Relaxed structures: Pnma Pt3Ge2(100) on Pna21 MgGeN2(100)

2 cells of Pt3Ge2(100) on 3 of MgGeN2(100), with [001] along [010]; the film is strained by +2.3% and −4.2% in the plane and +1.0% along its normal. The learned potential PET-MAD placed the film on the substrate, for up to three pairs of terminations. DFT then relaxed up to 6 Å on each side of the interface, with the rest of the substrate held and the rest of the film rigid, and the same atoms of each slab alone.

The interface (74 Ge, 42 Mg, 84 N and 48 Pt atoms), relaxed in r2SCAN+rVV10:
248
Lattice="0 6.5931 0 -15.4853 0 0 0 0 44.8" pbc="T T F"
N -14.993 5.69 7.278
N -9.832 5.69 7.278
N -4.67 5.69 7.278
Mg -13.004 5.778 7.373
Mg -7.842 5.778 7.373
Mg -2.68 5.778 7.373
N -14.796 2.592 7.572
N -9.634 2.592 7.572
N -4.472 2.592 7.572
Ge -13.063 2.523 7.8
Ge -7.901 2.523 7.8
Ge -2.739 2.523 7.8
N -12.194 4.041 8.134
N -7.032 4.041 8.134
N -1.87 4.041 8.134
Mg -10.327 0.777 8.217
Mg -5.166 0.777 8.217
Mg -0.004 0.777 8.217
Ge -15.469 4.23 8.162
Ge -10.307 4.23 8.162
Ge -5.145 4.23 8.162
N -12.405 0.938 8.365
N -7.243 0.938 8.365
N -2.082 0.938 8.365
N -15.011 4.229 10.03
N -9.85 4.229 10.03
N -4.688 4.229 10.03
N -14.8 0.701 10.241
N -9.638 0.701 10.241
N -4.476 0.701 10.241
Ge -12.958 0.809 10.205
Ge -7.796 0.809 10.205
Ge -2.635 0.809 10.205
Mg -12.905 4.145 10.159
Mg -7.743 4.145 10.159
Mg -2.581 4.145 10.159
N -12.203 5.895 10.914
N -7.042 5.895 10.914
N -1.88 5.895 10.914
Mg -10.324 2.481 11.025
Mg -5.163 2.481 11.025
Mg -0.001 2.481 11.025
Ge -10.341 5.75 10.971
Ge -5.18 5.75 10.971
Ge -0.018 5.75 10.971
N -12.422 2.346 11.111
N -7.26 2.346 11.111
N -2.099 2.346 11.111
N -14.997 5.648 12.767
N -9.835 5.648 12.767
N -4.673 5.648 12.767
Ge -12.945 2.467 12.912
Ge -7.783 2.467 12.912
Ge -2.621 2.467 12.912
Mg -12.905 5.781 12.85
Mg -7.743 5.781 12.85
Mg -2.581 5.781 12.85
N -14.804 2.59 12.987
N -9.642 2.59 12.987
N -4.48 2.59 12.987
N -12.223 4.004 13.647
N -7.061 4.004 13.647
N -1.899 4.004 13.647
Ge -10.364 4.126 13.722
Ge -5.202 4.126 13.722
Ge -0.04 4.126 13.722
Mg -10.324 0.812 13.784
Mg -5.162 0.812 13.784
Mg 0 0.812 13.784
N -12.416 0.945 13.867
N -7.254 0.945 13.867
N -2.093 0.945 13.867
N -14.997 4.242 15.513
N -9.835 4.242 15.513
N -4.673 4.242 15.513
Mg -12.905 4.109 15.596
Mg -7.743 4.109 15.596
Mg -2.581 4.109 15.596
N -14.804 0.707 15.733
N -9.642 0.707 15.733
N -4.48 0.707 15.733
Ge -12.945 0.83 15.657
Ge -7.783 0.83 15.657
Ge -2.621 0.83 15.657
N -12.223 5.886 16.392
N -7.061 5.886 16.392
N -1.899 5.886 16.392
Mg -10.324 2.484 16.529
Mg -5.162 2.484 16.529
Mg 0 2.484 16.529
Ge -10.364 5.763 16.468
Ge -5.202 5.763 16.468
Ge -0.04 5.763 16.468
N -12.416 2.351 16.612
N -7.254 2.351 16.612
N -2.093 2.351 16.612
N -14.997 5.648 18.258
N -9.835 5.648 18.258
N -4.673 5.648 18.258
Mg -12.905 5.781 18.341
Mg -7.743 5.781 18.341
Mg -2.581 5.781 18.341
Ge -12.945 2.467 18.403
Ge -7.783 2.467 18.403
Ge -2.621 2.467 18.403
N -14.804 2.59 18.478
N -9.642 2.59 18.478
N -4.48 2.59 18.478
N -12.223 4.004 19.138
N -7.061 4.004 19.138
N -1.899 4.004 19.138
Ge -10.364 4.126 19.213
Ge -5.202 4.126 19.213
Ge -0.04 4.126 19.213
Mg -10.324 0.812 19.275
Mg -5.162 0.812 19.275
Mg 0 0.812 19.275
N -12.416 0.945 19.358
N -7.254 0.945 19.358
N -2.093 0.945 19.358
N -15.003 4.242 21.001
N -9.84 4.243 20.996
N -4.674 4.247 21.011
Ge -12.953 0.82 21.138
Ge -7.778 0.832 21.147
Mg -12.907 4.112 21.092
Mg -7.751 4.115 21.088
Mg -2.581 4.12 21.084
N -14.812 0.697 21.218
N -9.635 0.704 21.221
N -4.471 0.707 21.24
Ge -2.611 0.836 21.16
Ge -10.371 5.761 21.948
N -12.225 5.891 21.88
N -7.051 5.888 21.884
N -1.902 5.888 21.893
Mg -10.345 2.483 22.003
Mg -5.16 2.481 22.023
Mg -0.005 2.479 22.008
Ge -5.203 5.768 21.959
Ge -0.045 5.759 21.956
N -12.434 2.339 22.065
N -7.248 2.36 22.08
N -2.105 2.375 22.105
N -14.998 5.641 23.745
N -9.802 5.626 23.72
N -4.643 5.641 23.776
Ge -7.781 2.406 23.876
Ge -12.935 2.472 23.86
Ge -2.598 2.457 23.916
N -9.616 2.562 23.939
Mg -12.912 5.77 23.852
Mg -7.752 5.787 23.851
Mg -2.557 5.758 23.874
N -14.795 2.562 23.951
N -4.46 2.59 24.006
N -12.17 4.002 24.451
N -7.059 3.995 24.505
Ge -5.227 4.115 24.633
Mg -10.244 0.78 24.718
N -7.174 0.913 24.731
N -1.864 3.992 24.65
Ge -15.467 4.108 24.727
Ge -10.363 4.096 24.664
Mg -5.105 0.802 24.796
Mg -0.032 0.797 24.777
N -2.09 0.921 24.754
N -12.34 0.953 24.771
Ge -12.462 0.952 26.622
Pt -6.841 4.223 26.637
Pt -2.502 0.874 26.782
Pt -7.073 1.115 26.817
Pt -2.353 4.297 26.78
Pt -14.872 4.394 27.048
Pt -10.059 4.473 27.057
Pt -14.766 0.829 27.305
Pt -10.137 0.796 27.327
Ge -4.775 0.92 27.724
Ge -4.604 4.181 27.7
Ge -12.469 4.29 27.683
Ge -0.91 2.565 27.948
Ge -8.288 5.896 27.949
Ge -8.616 2.676 27.957
Ge -0.998 5.919 28.1
Pt -6.096 5.726 29.035
Pt -3.265 2.487 29.059
Pt -6.188 2.607 29.057
Pt -13.896 2.691 29.145
Pt -11.055 2.679 29.11
Pt -3.271 5.909 29.098
Pt -13.895 5.723 29.305
Pt -11.076 5.767 29.299
Pt -8.589 2.418 30.501
Pt -0.883 2.397 30.503
Pt -8.564 6.042 30.507
Pt -0.886 6.031 30.604
Ge -14.252 0.946 31.009
Ge -10.668 0.949 31.026
Ge -6.49 0.913 30.997
Ge -10.306 4.202 31.033
Ge -6.874 4.207 31.022
Ge -2.643 4.192 30.953
Ge -2.976 0.92 31.104
Ge -14.657 4.177 31.055
Pt -12.469 2.738 31.503
Pt -4.744 2.753 31.472
Pt -4.737 5.689 31.489
Pt -12.471 5.74 31.599
Pt -14.877 2.564 32.981
Pt -10.084 2.568 32.979
Pt -7.135 2.564 32.981
Pt -2.341 2.568 32.979
Pt -14.871 5.831 32.991
Pt -10.076 5.828 33.004
Pt -7.128 5.831 32.991
Pt -2.334 5.828 33.004
Ge -12.481 2.568 33.978
Ge -4.739 2.568 33.978
Ge -12.476 5.836 34.02
Ge -4.734 5.836 34.02
Ge -8.607 0.909 34.279
Ge -0.864 0.909 34.279
Ge -8.606 4.194 34.32
Ge -0.863 4.194 34.32
Pt -14.002 0.914 35.212
Pt -10.957 0.922 35.211
Pt -6.259 0.914 35.212
Pt -3.215 0.922 35.211
Pt -14.008 4.187 35.229
Pt -10.948 4.182 35.233
Pt -6.266 4.187 35.229
Pt -3.206 4.182 35.233
Pt -8.608 1.141 36.844
Pt -0.866 1.141 36.844
Pt -8.608 3.968 36.876
Pt -0.865 3.968 36.876
Ge -14.637 5.855 37.185
Ge -10.319 5.856 37.174
Ge -6.895 5.855 37.185
Ge -2.576 5.856 37.174
Ge -10.793 2.549 37.274
Ge -3.05 2.549 37.274
Ge -14.158 2.552 37.271
Ge -6.416 2.552 37.271
Pt -12.479 0.646 37.504
Pt -4.737 0.646 37.504
Pt -12.48 4.464 37.507
Pt -4.737 4.464 37.507

The strained slab of Pnma Pt3Ge2(100) alone (32 Ge and 48 Pt atoms), relaxed in r2SCAN+rVV10:
80
Lattice="0 6.5931 0 -15.4853 0 0 0 0 24" pbc="T T F"
Pt -10.071 0.882 6.749
Pt -7.147 0.871 6.748
Pt -2.329 0.877 6.745
Pt -14.889 0.876 6.752
Pt -14.871 4.215 6.86
Pt -10.089 4.209 6.858
Pt -7.126 4.218 6.859
Pt -2.349 4.213 6.857
Ge -12.479 0.884 7.382
Ge -4.737 0.887 7.377
Ge -12.479 4.204 7.544
Ge -4.736 4.203 7.546
Ge -8.603 2.525 7.771
Ge -0.869 2.525 7.771
Ge -8.614 5.864 7.827
Ge -0.868 5.864 7.826
Pt -13.893 2.484 8.891
Pt -11.066 2.483 8.893
Pt -6.149 2.481 8.891
Pt -3.323 2.479 8.895
Pt -13.898 5.904 8.924
Pt -11.061 5.907 8.919
Pt -6.156 5.907 8.921
Pt -3.319 5.909 8.916
Pt -8.607 2.393 10.271
Pt -0.867 2.393 10.272
Pt -8.611 5.995 10.314
Pt -0.867 5.996 10.313
Ge -14.584 4.187 10.74
Ge -10.377 4.188 10.739
Ge -6.839 4.191 10.737
Ge -2.636 4.192 10.737
Ge -14.278 0.901 10.88
Ge -10.68 0.9 10.884
Ge -6.535 0.898 10.882
Ge -2.939 0.896 10.886
Pt -12.482 2.71 11.273
Pt -4.74 2.707 11.273
Pt -12.475 5.678 11.299
Pt -4.733 5.673 11.299
Pt -14.88 2.56 12.749
Pt -10.086 2.563 12.747
Pt -7.137 2.56 12.749
Pt -2.344 2.563 12.747
Pt -14.874 5.827 12.758
Pt -10.079 5.824 12.771
Pt -7.131 5.827 12.758
Pt -2.337 5.824 12.771
Ge -12.485 2.564 13.745
Ge -4.742 2.564 13.745
Ge -12.479 5.831 13.787
Ge -4.737 5.831 13.787
Ge -8.61 0.904 14.047
Ge -0.867 0.904 14.047
Ge -8.609 4.189 14.087
Ge -0.866 4.189 14.087
Pt -14.005 0.909 14.98
Pt -10.96 0.917 14.978
Pt -6.262 0.909 14.98
Pt -3.218 0.917 14.978
Pt -14.011 4.182 14.996
Pt -10.951 4.177 15.001
Pt -6.268 4.182 14.996
Pt -3.209 4.177 15.001
Pt -8.611 1.137 16.611
Pt -0.869 1.137 16.611
Pt -8.611 3.963 16.643
Pt -0.868 3.963 16.643
Ge -10.322 5.851 16.941
Ge -2.579 5.851 16.941
Ge -14.161 2.548 17.038
Ge -10.796 2.544 17.041
Ge -6.419 2.548 17.038
Ge -3.053 2.544 17.041
Ge -14.64 5.85 16.952
Ge -6.898 5.85 16.952
Pt -12.482 0.642 17.271
Pt -4.74 0.642 17.271
Pt -12.483 4.46 17.275
Pt -4.74 4.46 17.275

The interface (74 Ge, 42 Mg, 84 N and 48 Pt atoms), relaxed in r2SCAN+rVV10:
248
Lattice="0 6.5931 0 -15.4853 0 0 0 0 43.2" pbc="T T F"
N -14.993 5.69 6.542
N -9.832 5.69 6.542
N -4.67 5.69 6.542
Mg -13.004 5.778 6.637
Mg -7.842 5.778 6.637
Mg -2.68 5.778 6.637
N -14.796 2.592 6.836
N -9.634 2.592 6.836
N -4.472 2.592 6.836
Ge -13.063 2.523 7.064
Ge -7.901 2.523 7.064
Ge -2.739 2.523 7.064
N -12.194 4.041 7.398
N -7.032 4.041 7.398
N -1.87 4.041 7.398
Ge -15.469 4.23 7.425
Ge -10.307 4.23 7.425
Ge -5.145 4.23 7.425
Mg -10.327 0.777 7.481
Mg -5.166 0.777 7.481
Mg -0.004 0.777 7.481
N -12.405 0.938 7.629
N -7.243 0.938 7.629
N -2.082 0.938 7.629
N -15.011 4.229 9.294
N -9.85 4.229 9.294
N -4.688 4.229 9.294
Mg -12.905 4.145 9.422
Mg -7.743 4.145 9.422
Mg -2.581 4.145 9.422
N -14.8 0.701 9.504
N -9.638 0.701 9.504
N -4.476 0.701 9.504
Ge -12.958 0.809 9.469
Ge -7.796 0.809 9.469
Ge -2.635 0.809 9.469
Ge -10.341 5.75 10.235
Ge -5.18 5.75 10.235
Ge -0.018 5.75 10.235
N -12.203 5.895 10.178
N -7.042 5.895 10.178
N -1.88 5.895 10.178
Mg -10.324 2.481 10.289
Mg -5.163 2.481 10.289
Mg -0.001 2.481 10.289
N -12.422 2.346 10.375
N -7.26 2.346 10.375
N -2.099 2.346 10.375
N -14.997 5.648 12.031
N -9.835 5.648 12.031
N -4.673 5.648 12.031
Mg -12.905 5.781 12.114
Mg -7.743 5.781 12.114
Mg -2.581 5.781 12.114
Ge -12.945 2.467 12.176
Ge -7.783 2.467 12.176
Ge -2.621 2.467 12.176
N -14.804 2.59 12.251
N -9.642 2.59 12.251
N -4.48 2.59 12.251
N -12.223 4.004 12.911
N -7.061 4.004 12.911
N -1.899 4.004 12.911
Mg -10.324 0.812 13.048
Mg -5.162 0.812 13.048
Mg 0 0.812 13.048
Ge -10.364 4.126 12.986
Ge -5.202 4.126 12.986
Ge -0.04 4.126 12.986
N -12.416 0.945 13.131
N -7.254 0.945 13.131
N -2.093 0.945 13.131
N -14.997 4.242 14.776
N -9.835 4.242 14.776
N -4.673 4.242 14.776
Ge -12.945 0.83 14.921
Ge -7.783 0.83 14.921
Ge -2.621 0.83 14.921
Mg -12.905 4.109 14.859
Mg -7.743 4.109 14.859
Mg -2.581 4.109 14.859
N -14.804 0.707 14.996
N -9.642 0.707 14.996
N -4.48 0.707 14.996
Ge -10.364 5.763 15.731
Ge -5.202 5.763 15.731
Ge -0.04 5.763 15.731
N -12.223 5.886 15.656
N -7.061 5.886 15.656
N -1.899 5.886 15.656
Mg -10.324 2.484 15.793
Mg -5.162 2.484 15.793
Mg 0 2.484 15.793
N -12.416 2.351 15.876
N -7.254 2.351 15.876
N -2.093 2.351 15.876
N -14.997 5.648 17.522
N -9.835 5.648 17.522
N -4.673 5.648 17.522
Mg -12.905 5.781 17.605
Mg -7.743 5.781 17.605
Mg -2.581 5.781 17.605
Ge -12.945 2.467 17.666
Ge -7.783 2.467 17.666
Ge -2.621 2.467 17.666
N -14.804 2.59 17.742
N -9.642 2.59 17.742
N -4.48 2.59 17.742
N -12.223 4.004 18.401
N -7.061 4.004 18.401
N -1.899 4.004 18.401
Mg -10.324 0.812 18.538
Mg -5.162 0.812 18.538
Mg 0 0.812 18.538
Ge -10.364 4.126 18.477
Ge -5.202 4.126 18.477
Ge -0.04 4.126 18.477
N -12.416 0.945 18.621
N -7.254 0.945 18.621
N -2.093 0.945 18.621
N -4.651 4.25 20.236
N -15.008 4.239 20.282
N -9.841 4.247 20.253
Ge -12.947 0.83 20.426
Ge -7.769 0.842 20.43
Ge -2.601 0.822 20.413
Mg -12.92 4.121 20.362
Mg -7.754 4.117 20.351
Mg -2.557 4.106 20.354
N -14.801 0.684 20.509
N -9.634 0.717 20.485
N -4.46 0.697 20.459
N -7.05 5.886 21.14
Mg -10.345 2.486 21.242
Mg -5.169 2.484 21.171
Ge -10.36 5.771 21.187
Ge -5.194 5.76 21.174
N -12.216 5.89 21.179
N -1.901 5.881 21.169
Mg -15.451 2.473 21.334
Ge -0.047 5.75 21.265
N -2.059 2.346 21.351
N -12.45 2.367 21.379
N -7.227 2.377 21.372
N -9.704 5.616 22.938
N -4.7 5.636 22.954
Ge -2.67 2.417 23.117
N -9.521 2.624 23.149
N -4.52 2.578 23.065
N -15.049 5.624 23.087
Mg -2.625 5.757 23.128
Ge -12.924 2.408 23.217
Ge -7.669 2.483 23.212
Mg -7.623 5.725 23.157
Mg -12.937 5.817 23.182
N -14.807 2.539 23.326
Mg -10.109 0.809 23.838
N -12.166 4.016 23.811
Ge -10.327 4.115 23.769
Mg -5.169 0.82 23.916
N -1.993 3.961 23.925
Ge -5.093 4.096 23.917
N -12.165 0.934 23.999
N -7.248 0.908 24.054
N -2.265 0.918 24.088
N -6.962 3.996 24.079
Ge -0.074 4.09 24.098
Mg -0.152 0.786 24.154
Pt -3.428 4.02 25.805
Pt -3.383 0.999 25.98
Pt -11.375 4.016 25.958
Pt -11.459 1.04 26.053
Pt -7.411 0.812 26.188
Ge -5.239 5.82 26.388
Ge -9.534 5.851 26.369
Ge -9.303 2.497 26.502
Pt -15.144 4.35 26.501
Pt -7.418 4.259 26.476
Ge -13.48 2.465 26.634
Ge -5.455 2.494 26.555
Ge -1.386 2.472 26.64
Ge -13.064 5.839 26.572
Ge -1.788 5.817 26.611
Pt -15.171 0.603 26.862
Pt -9.671 0.833 28.318
Pt -5.107 0.805 28.329
Pt -9.743 4.225 28.273
Pt -5.092 4.227 28.29
Pt -12.818 4.144 28.398
Pt -2.026 4.122 28.397
Pt -12.787 0.88 28.548
Pt -2.057 0.887 28.541
Ge -7.415 4.191 29.196
Ge -7.402 0.858 29.342
Ge -15.159 4.187 29.316
Ge -15.157 0.867 29.501
Ge -11.219 2.54 29.584
Ge -3.615 2.541 29.596
Ge -11.254 5.798 29.625
Ge -3.56 5.779 29.639
Pt -13.681 2.59 30.642
Pt -8.87 2.566 30.572
Pt -5.956 2.558 30.573
Pt -1.143 2.582 30.643
Pt -8.877 5.777 30.607
Pt -5.949 5.779 30.616
Pt -1.152 5.757 30.65
Pt -13.672 5.756 30.658
Pt -11.287 2.675 32.079
Pt -3.544 2.675 32.079
Pt -11.281 5.661 32.114
Pt -3.539 5.661 32.114
Ge -13.08 0.875 32.52
Ge -9.49 0.874 32.523
Ge -5.337 0.875 32.52
Ge -1.747 0.874 32.523
Ge -13.369 4.172 32.631
Ge -9.196 4.171 32.624
Ge -5.627 4.172 32.631
Ge -1.453 4.171 32.624
Pt -15.155 2.376 33.069
Pt -7.412 2.376 33.069
Pt -15.161 5.959 33.108
Pt -7.419 5.959 33.108
Pt -12.695 2.482 34.492
Pt -9.878 2.489 34.486
Pt -4.953 2.482 34.492
Pt -2.136 2.489 34.486
Pt -12.705 5.86 34.514
Pt -9.877 5.856 34.523
Pt -4.962 5.86 34.514
Pt -2.134 5.856 34.523
Ge -15.143 2.509 35.551
Ge -7.4 2.509 35.551
Ge -15.161 5.838 35.611
Ge -7.418 5.838 35.611
Ge -11.285 4.167 35.925
Ge -3.542 4.167 35.925
Ge -11.283 0.88 36.037
Ge -3.541 0.88 36.037
Pt -13.684 0.893 36.644
Pt -8.879 0.911 36.633
Pt -5.941 0.893 36.644
Pt -1.136 0.911 36.633
Pt -8.883 4.141 36.573
Pt -1.14 4.141 36.573
Pt -13.678 4.157 36.582
Pt -5.935 4.157 36.582

The strained slab of Pnma Pt3Ge2(100) alone (32 Ge and 48 Pt atoms), relaxed in r2SCAN+rVV10:
80
Lattice="0 6.5931 0 -15.4853 0 0 0 0 24" pbc="T T F"
Pt -11.27 1.091 6.745
Pt -3.527 1.091 6.745
Pt -11.269 3.948 6.732
Pt -3.526 3.948 6.732
Ge -12.984 5.819 6.967
Ge -9.555 5.819 6.974
Ge -5.241 5.819 6.967
Ge -1.813 5.819 6.974
Ge -13.376 2.505 7.081
Ge -9.161 2.505 7.076
Ge -5.633 2.505 7.081
Ge -1.419 2.505 7.076
Pt -15.14 0.636 7.415
Pt -7.398 0.636 7.415
Pt -15.14 4.396 7.377
Pt -7.398 4.396 7.377
Pt -12.811 4.184 9.023
Pt -9.727 4.178 9.024
Pt -5.069 4.184 9.023
Pt -1.984 4.178 9.024
Pt -12.809 0.837 9.057
Pt -9.729 0.842 9.057
Pt -5.066 0.837 9.057
Pt -1.987 0.842 9.057
Ge -15.141 4.173 9.938
Ge -7.398 4.173 9.938
Ge -15.139 0.853 10
Ge -7.397 0.853 10
Ge -11.271 2.525 10.199
Ge -3.528 2.525 10.199
Ge -11.267 5.789 10.243
Ge -3.525 5.789 10.243
Pt -13.677 2.543 11.249
Pt -5.934 2.543 11.249
Pt -8.861 2.539 11.251
Pt -1.119 2.539 11.251
Pt -13.671 5.778 11.278
Pt -8.866 5.78 11.274
Pt -5.928 5.778 11.278
Pt -1.123 5.78 11.274
Pt -11.271 2.664 12.704
Pt -3.528 2.664 12.704
Pt -11.266 5.65 12.74
Pt -3.523 5.65 12.74
Ge -13.065 0.864 13.146
Ge -9.474 0.863 13.149
Ge -5.322 0.864 13.146
Ge -1.732 0.863 13.149
Ge -9.18 4.16 13.25
Ge -1.438 4.16 13.25
Ge -13.354 4.161 13.257
Ge -5.611 4.161 13.257
Pt -15.139 2.365 13.695
Pt -7.397 2.365 13.695
Pt -15.146 5.948 13.734
Pt -7.403 5.948 13.734
Pt -12.68 2.471 15.118
Pt -9.863 2.478 15.112
Pt -4.937 2.471 15.118
Pt -2.12 2.478 15.112
Pt -12.689 5.848 15.14
Pt -9.861 5.845 15.149
Pt -4.947 5.848 15.14
Pt -2.119 5.845 15.149
Ge -15.127 2.498 16.177
Ge -7.384 2.498 16.177
Ge -15.145 5.827 16.237
Ge -7.402 5.827 16.237
Ge -11.269 4.156 16.551
Ge -3.527 4.156 16.551
Ge -11.268 0.869 16.663
Ge -3.525 0.869 16.663
Pt -13.662 4.145 17.208
Pt -8.867 4.13 17.199
Pt -5.92 4.145 17.208
Pt -1.125 4.13 17.199
Pt -13.668 0.882 17.27
Pt -8.863 0.899 17.259
Pt -5.926 0.882 17.27
Pt -1.121 0.899 17.259
